Relaxed surfaces of SnCaF6 (P-31c)

Miller indices refer to the conventional cell with roughly a = 5.2 Å, c = 10.1 Å. A slab's termination, or an adsorbate's site, needn't be the most stable one. Unless it was free, the lattice is the bulk crystal's, which may come from another functional.

A (11-20) slab (8 Ca, 48 F and 8 Sn atoms), relaxed in r2SCAN+rVV10 with the first 24 atoms held:
64
Lattice="9.0369 0 0 0 10.1516 0 0 0 26.0294" pbc="T T F"
F 7.636 1.163 10.954
F 1.401 6.239 10.954
Sn 0 0 11.71
Ca 6.025 2.538 11.71
Sn 0 5.076 11.71
Ca 3.012 7.614 11.71
F 1.356 3.913 12.545
F 7.636 3.913 12.467
F 1.401 8.989 12.467
F 7.681 8.989 12.545
F 4.564 3.913 12.727
F 4.473 8.989 12.727
F 0.045 1.163 13.302
F 8.992 6.239 13.302
F 5.874 1.163 13.484
F 3.163 6.239 13.484
F 3.118 1.163 13.562
F 5.919 6.239 13.562
Sn 4.518 0 14.319
Ca 1.506 2.538 14.319
Sn 4.518 5.076 14.319
Ca 7.531 7.614 14.319
F 3.118 3.913 15.076
F 5.919 8.989 15.076
F 3.805 3.813 8.201
F 5.232 8.889 8.201
F 2.974 1.066 8.331
F 6.063 6.142 8.331
F 5.806 1.444 8.639
F 3.23 6.519 8.639
Sn 4.482 0.213 9.271
Sn 4.555 5.289 9.271
Ca 2.248 2.802 9.647
Ca 6.789 7.877 9.647
F 0.273 3.901 10.132
F 5.896 4.104 10.097
F 8.764 8.977 10.132
F 3.141 9.179 10.097
F 3.276 4.531 10.597
F 5.761 9.606 10.597
F 4.095 1.672 10.671
F 4.942 6.747 10.671
F 1.33 1.151 10.84
F 7.707 6.227 10.84
F 5.848 3.925 15.19
F 3.188 9 15.19
F 7.795 0.545 15.432
F 8.613 3.404 15.358
F 1.242 5.621 15.432
F 0.424 8.48 15.358
F 1.378 0.972 15.933
F 4.791 1.175 15.897
F 7.659 6.048 15.933
F 4.246 6.25 15.897
Ca 6.767 2.274 16.383
Ca 2.27 7.35 16.383
Sn 9 4.863 16.758
Sn 0.037 9.938 16.758
F 1.288 3.632 17.391
F 7.749 8.708 17.391
F 7.493 4.01 17.698
F 1.544 9.086 17.698
F 8.323 1.262 17.829
F 0.714 6.338 17.829

A (10-10) slab (6 Ca, 36 F and 6 Sn atoms), relaxed in r2SCAN+rVV10:
48
Lattice="5.2174 0 0 0 10.1516 0 0 0 27.0692" pbc="T T F"
F 4.009 0.007 7.85
F 1.578 1.233 7.751
F 3.64 3.843 7.751
F 1.208 5.069 7.85
Ca 0 2.538 8.642
F 3.932 6.52 8.811
F 1.286 8.707 8.811
Sn 2.51 0.066 9.065
Sn 2.708 5.009 9.065
F 3.576 1.622 9.809
F 1.641 3.454 9.809
F 1.197 0.901 10.31
F 4.02 4.175 10.31
F 1.772 6.173 10.352
Ca 0 7.614 10.401
F 3.445 9.054 10.352
Ca 2.609 2.538 11.796
F 4.604 6.269 12.077
F 0.614 8.958 12.077
F 4.273 1.148 12.267
F 0.945 3.928 12.267
F 1.582 1.153 13.279
F 3.635 3.923 13.279
Sn 0 0 13.535
Sn 0 5.076 13.535
F 1.582 6.228 13.79
F 3.635 8.999 13.79
F 4.273 6.224 14.802
F 0.945 9.004 14.802
F 4.604 1.193 14.993
F 0.614 3.882 14.993
Ca 2.609 7.614 15.273
F 1.772 1.098 16.717
Ca 0 2.538 16.668
F 3.445 3.978 16.717
F 1.197 5.977 16.759
F 4.02 9.25 16.759
F 3.576 6.697 17.26
F 1.641 8.53 17.26
Sn 2.51 5.142 18.004
Sn 2.708 10.085 18.004
F 3.932 1.445 18.258
F 1.286 3.631 18.258
Ca 0 7.614 18.427
F 4.009 5.083 19.219
F 1.208 10.145 19.219
F 1.578 6.309 19.318
F 3.64 8.918 19.318

A (11-22) slab (10 Ca, 60 F and 10 Sn atoms), relaxed in r2SCAN+rVV10 with the first 46 atoms held:
80
Lattice="9.0369 0 0 0 11.4139 0 0 0 29.1694" pbc="T T F"
F 4.564 5.339 11.988
F 8.992 11.046 11.988
F 1.356 5.423 12.15
F 7.636 5.458 12.22
F 3.163 11.13 12.15
F 5.919 11.165 12.22
Ca 7.531 1.32 12.264
F 5.919 2.889 12.309
Ca 6.025 7.027 12.264
F 7.636 8.596 12.309
F 3.163 2.925 12.378
F 1.356 8.632 12.378
F 8.992 3.008 12.541
F 4.564 8.715 12.541
Sn 0 4.77 13.425
Sn 4.518 10.477 13.425
F 4.473 0.825 14.309
F 0.045 6.532 14.309
F 1.401 0.944 14.54
F 7.681 0.908 14.471
F 5.874 6.615 14.471
F 3.118 6.651 14.54
Ca 3.012 2.513 14.585
F 1.401 4.082 14.629
Ca 1.506 8.22 14.585
F 3.118 9.788 14.629
F 7.681 4.117 14.699
F 5.874 9.824 14.699
F 4.473 4.201 14.861
F 0.045 9.907 14.861
Sn 0 0.255 15.745
Sn 4.518 5.962 15.745
F 8.992 2.017 16.629
F 4.564 7.724 16.629
F 3.163 2.101 16.791
F 1.356 7.808 16.791
F 5.919 2.136 16.86
Ca 7.531 3.705 16.905
F 5.919 5.274 16.949
F 7.636 7.843 16.86
Ca 6.025 9.412 16.905
F 7.636 10.981 16.949
F 3.163 5.31 17.019
F 1.356 11.017 17.019
F 8.992 5.393 17.181
F 4.564 11.1 17.181
F 7.692 2.538 7.353
F 1.082 4.003 8.042
F 0.99 1.055 8.43
Sn 8.887 2.64 8.811
F 5.819 4.12 9.783
F 8.328 4.283 9.804
F 7.683 9.703 9.827
Ca 1.173 5.387 9.893
F 3.164 4.515 9.961
F 1.509 10.015 10.014
F 7.809 1.548 10.068
F 4.17 1.821 10.206
F 0.28 7.449 10.22
Ca 2.255 0.692 10.311
F 1.233 2.659 10.335
Sn 4.523 3.583 11.062
Sn 0.018 9.248 11.065
Sn 4.523 1.442 18.107
Sn 0.018 7.192 18.104
F 1.233 2.366 18.834
Ca 2.255 4.334 18.858
F 0.28 8.99 18.95
F 4.17 3.204 18.963
F 7.809 3.477 19.101
F 3.164 0.51 19.208
F 1.509 6.424 19.156
F 7.683 6.736 19.343
Ca 1.173 11.052 19.276
F 8.328 0.743 19.365
F 5.819 0.905 19.386
Sn 8.887 2.385 20.359
F 0.99 3.97 20.739
F 1.082 1.022 21.127
F 7.692 2.488 21.816

A (10-12) slab (8 Ca, 48 F and 8 Sn atoms), relaxed in r2SCAN+rVV10:
64
Lattice="5.2174 0 0 0 13.5912 0 0 0 28.7841" pbc="T T F"
F 3.202 4.486 7.439
F 0.165 12.872 7.932
F 3.28 10.926 8.23
F 1.027 3.235 8.707
F 1.474 6.118 8.999
Ca 5.146 1.317 9.095
F 0.369 9.708 9.094
Sn 2.536 4.438 9.225
Sn 4.765 11.517 9.27
F 3.523 2.725 9.561
F 4.029 5.611 9.849
Ca 5.184 7.543 9.828
F 3.776 13.221 9.87
F 1.12 12.25 10.224
F 3.338 8.337 10.813
F 4.103 10.962 11.045
F 0.807 1.516 11.083
F 1.94 4.404 11.107
F 0.938 7.628 11.794
Ca 2.566 12.381 11.933
F 3.612 0.778 12.251
F 1.807 10.22 12.329
F 4.505 3.36 12.579
Sn 2.551 8.433 12.635
Sn 0.055 1.572 12.931
F 3.261 6.611 12.909
F 0.844 13.367 13.083
Ca 2.667 4.476 13.261
F 4.161 9.172 13.482
F 1.673 2.486 13.565
F 3.306 12.138 14.046
F 0.914 5.36 14.375
F 1.695 8.374 14.409
F 4.521 1.596 14.738
F 0.936 11.248 15.219
F 3.666 4.563 15.302
Ca 5.159 9.258 15.523
F 1.764 0.367 15.701
F 4.565 7.123 15.875
Sn 2.553 12.163 15.853
Sn 0.058 5.302 16.149
F 3.321 10.374 16.206
F 0.802 3.515 16.455
F 4.214 12.956 16.533
Ca 0.043 1.354 16.851
F 1.671 6.106 16.99
F 3.723 2.772 17.739
F 0.669 9.33 17.677
F 1.802 12.218 17.701
F 4.488 5.397 17.971
F 1.488 1.484 18.56
F 4.05 0.513 18.914
F 3.797 8.124 18.935
Ca 2.643 6.192 18.956
F 4.303 11.01 19.223
Sn 3.061 2.218 19.514
Sn 0.073 9.296 19.559
F 2.24 4.027 19.69
Ca 2.681 12.417 19.69
F 1.134 7.617 19.785
F 1.582 10.499 20.077
F 4.546 2.809 20.554
F 2.444 0.863 20.853
F 4.624 9.249 21.345

A (0001) slab (8 Ca, 48 F and 8 Sn atoms), relaxed in r2SCAN+rVV10:
64
Lattice="5.2174 0 0 0 9.0369 0 0 0 35.3232" pbc="T T F"
F 2.208 5.174 8.811
F 3.801 0.135 8.945
F 1.144 1.726 8.947
F 0.928 7.949 8.925
F 3.879 2.825 9.276
Ca 2.886 7.289 9.649
Sn 0.219 0.445 9.993
F 4.439 5.586 10.102
Sn 3.003 4.17 10.287
F 1.877 0.057 11.112
F 4.628 7.916 11.113
F 1.697 3.041 11.218
F 2.082 5.787 11.279
F 4.638 1.45 11.461
F 4.019 3.962 11.979
Ca 0.024 5.936 12.419
Ca 2.767 1.606 12.714
F 1.151 4.572 13.836
F 0.784 7.547 13.82
F 0.926 1.267 13.93
F 3.596 5.834 13.979
F 3.707 9.031 13.95
F 3.39 2.991 14.336
Sn 0.109 8.919 15.077
Sn 2.613 4.595 15.162
F 1.816 6.069 16.179
F 4.487 7.581 16.246
F 1.732 8.892 16.186
F 4.612 1.273 16.286
F 1.655 3.347 16.357
F 4.118 4.595 16.438
Ca 5.095 2.982 17.662
Ca 2.732 7.501 17.661
F 3.708 0.077 18.885
F 3.214 5.791 19.037
F 0.954 7.866 18.966
F 0.792 1.55 19.145
F 3.339 3.063 19.077
F 0.877 4.374 19.137
Sn 5.213 0.077 20.161
Sn 2.5 4.401 20.246
F 4.437 7.51 20.987
F 4.23 1.316 21.344
F 4.119 4.513 21.373
F 1.683 5.785 21.393
F 1.458 0.054 21.487
F 1.825 3.029 21.504
Ca 5.059 6.124 22.609
Ca 2.584 1.417 22.904
F 3.807 8.48 23.344
F 3.188 5.969 23.863
F 0.526 1.268 24.044
F 0.912 7.56 24.106
F 3.198 3.398 24.21
F 0.731 4.575 24.212
Sn 4.823 8.688 25.036
F 3.387 1.068 25.222
Sn 2.389 4.964 25.33
Ca 4.94 2.771 25.674
F 3.947 7.344 26.048
F 1.681 3.43 26.398
F 4.025 4.653 26.378
F 1.465 6.245 26.376
F 0.401 0.656 26.512

A (10-10) slab (10 Ca, 60 F and 10 Sn atoms), relaxed in r2SCAN+rVV10 with the first 30 atoms held:
80
Lattice="5.2174 0 0 0 10.1516 0 0 0 36.1061" pbc="T T F"
F 1.592 6.239 13.58
F 3.626 8.989 13.58
F 4.461 1.163 14.936
F 0.757 3.913 14.936
F 4.383 6.239 14.89
F 0.835 8.989 14.89
Ca 2.609 7.614 15.041
Ca 0 2.538 16.547
F 1.774 1.163 16.697
F 3.444 3.913 16.697
F 1.852 6.239 16.652
F 3.365 8.989 16.652
F 4.2 1.163 18.008
F 1.017 3.913 18.008
Sn 2.609 0 18.053
Sn 2.609 5.076 18.053
F 4.2 6.239 18.098
F 1.017 8.989 18.098
F 1.774 6.239 19.409
F 3.444 8.989 19.409
F 1.852 1.163 19.454
F 3.365 3.913 19.454
Ca 0 7.614 19.559
Ca 2.609 2.538 21.065
F 4.383 1.163 21.216
F 0.835 3.913 21.216
F 4.461 6.239 21.171
F 0.757 8.989 21.171
F 1.592 1.163 22.526
F 3.626 3.913 22.526
F 1.56 1.209 7.79
F 3.657 3.867 7.79
F 4.002 0.001 7.876
F 1.215 5.075 7.876
Ca 0 2.538 8.671
F 3.915 6.539 8.876
F 1.303 8.688 8.876
Sn 2.514 0.061 9.105
Sn 2.703 5.015 9.105
F 3.57 1.633 9.826
F 1.648 3.443 9.826
F 1.213 0.894 10.362
F 4.005 4.182 10.362
F 1.74 6.151 10.397
F 3.478 9.076 10.397
Ca 0 7.614 10.464
Ca 2.609 2.538 11.84
F 4.504 6.282 12.127
F 0.713 8.945 12.127
F 4.332 1.178 12.242
F 0.886 3.898 12.242
F 1.594 1.152 13.358
F 3.624 3.924 13.358
Sn 5.215 5.077 13.532
Sn 0.002 10.15 13.532
Sn 5.215 0.001 22.574
Sn 0.002 5.074 22.574
F 1.594 6.227 22.748
F 3.624 9 22.748
F 4.332 6.253 23.864
F 0.886 8.974 23.864
F 4.504 1.206 23.979
F 0.713 3.869 23.979
Ca 2.609 7.614 24.266
Ca 0 2.538 25.643
F 1.74 1.075 25.709
F 3.478 4 25.709
F 1.213 5.969 25.744
F 4.005 9.258 25.744
F 3.57 6.709 26.28
F 1.648 8.518 26.28
Sn 2.514 5.137 27.001
Sn 2.703 10.091 27.001
F 3.915 1.463 27.23
F 1.303 3.612 27.23
Ca 0 7.614 27.435
F 1.215 -0.001 28.23
F 4.002 5.077 28.23
F 1.56 6.285 28.316
F 3.657 8.943 28.316

A (11-20) slab (12 Ca, 72 F and 12 Sn atoms), relaxed in r2SCAN+rVV10 with the first 40 atoms held:
96
Lattice="9.0369 0 0 0 10.1516 0 0 0 31.2469" pbc="T T F"
F 1.356 3.913 12.545
F 7.681 8.989 12.545
F 4.564 3.913 12.727
F 4.473 8.989 12.727
F 0.045 1.163 13.302
F 8.992 6.239 13.302
F 5.874 1.163 13.484
F 3.163 6.239 13.484
F 3.118 1.163 13.562
F 5.919 6.239 13.562
Sn 4.518 0 14.319
Ca 1.506 2.538 14.319
Sn 4.518 5.076 14.319
Ca 7.531 7.614 14.319
F 3.118 3.913 15.076
F 5.919 8.989 15.076
F 5.874 3.913 15.154
F 3.163 8.989 15.154
F 0.045 3.913 15.336
F 8.992 8.989 15.336
F 4.564 1.163 15.911
F 4.473 6.239 15.911
F 1.356 1.163 16.093
F 7.681 6.239 16.093
F 7.636 1.163 16.171
F 1.401 6.239 16.171
Sn 0 0 16.928
Ca 6.025 2.538 16.928
Sn 0 5.076 16.928
Ca 3.012 7.614 16.928
F 7.636 3.913 17.685
F 1.401 8.989 17.685
F 1.356 3.913 17.763
F 7.681 8.989 17.763
F 4.564 3.913 17.945
F 4.473 8.989 17.945
F 0.045 1.163 18.519
F 8.992 6.239 18.519
F 5.874 1.163 18.702
F 3.163 6.239 18.702
F 3.746 3.887 8.181
F 5.291 8.963 8.181
F 3.008 1.116 8.297
F 6.028 6.192 8.297
F 5.824 1.544 8.678
F 3.213 6.62 8.678
Sn 4.509 0.27 9.248
Sn 4.528 5.346 9.248
Ca 2.252 2.83 9.653
Ca 6.785 7.906 9.653
F 0.347 4.003 10.072
F 5.844 4.131 10.052
F 8.69 9.079 10.072
F 3.193 9.206 10.052
F 3.231 4.634 10.59
F 5.806 9.709 10.59
F 4.064 1.706 10.658
F 4.973 6.782 10.658
F 1.336 1.163 10.815
F 7.7 6.238 10.815
F 7.729 1.345 10.996
F 1.308 6.421 10.996
Ca 5.987 2.545 11.64
Ca 3.05 7.621 11.64
Sn 9.011 0.035 11.685
Sn 0.026 5.11 11.685
F 7.649 3.924 12.353
F 1.388 9 12.353
F 3.13 1.152 18.894
F 5.907 6.227 18.894
Ca 1.468 2.531 19.606
Sn 4.492 5.041 19.562
Ca 7.569 7.607 19.606
Sn 4.545 10.117 19.562
F 3.21 3.731 20.25
F 5.827 8.806 20.25
F 5.855 3.913 20.432
F 3.182 8.989 20.432
F 8.582 3.37 20.589
F 0.455 8.446 20.589
F 7.749 0.442 20.657
F 1.288 5.518 20.657
F 1.325 0.945 21.195
F 4.865 1.073 21.175
F 7.712 6.021 21.195
F 4.171 6.149 21.175
Ca 6.771 2.246 21.594
Ca 2.266 7.322 21.594
Sn 9.027 4.806 21.999
Sn 0.01 9.882 21.999
F 1.305 3.532 22.569
F 7.732 8.608 22.569
F 7.527 3.96 22.95
F 1.51 9.036 22.95
F 8.264 1.189 23.066
F 0.772 6.264 23.066
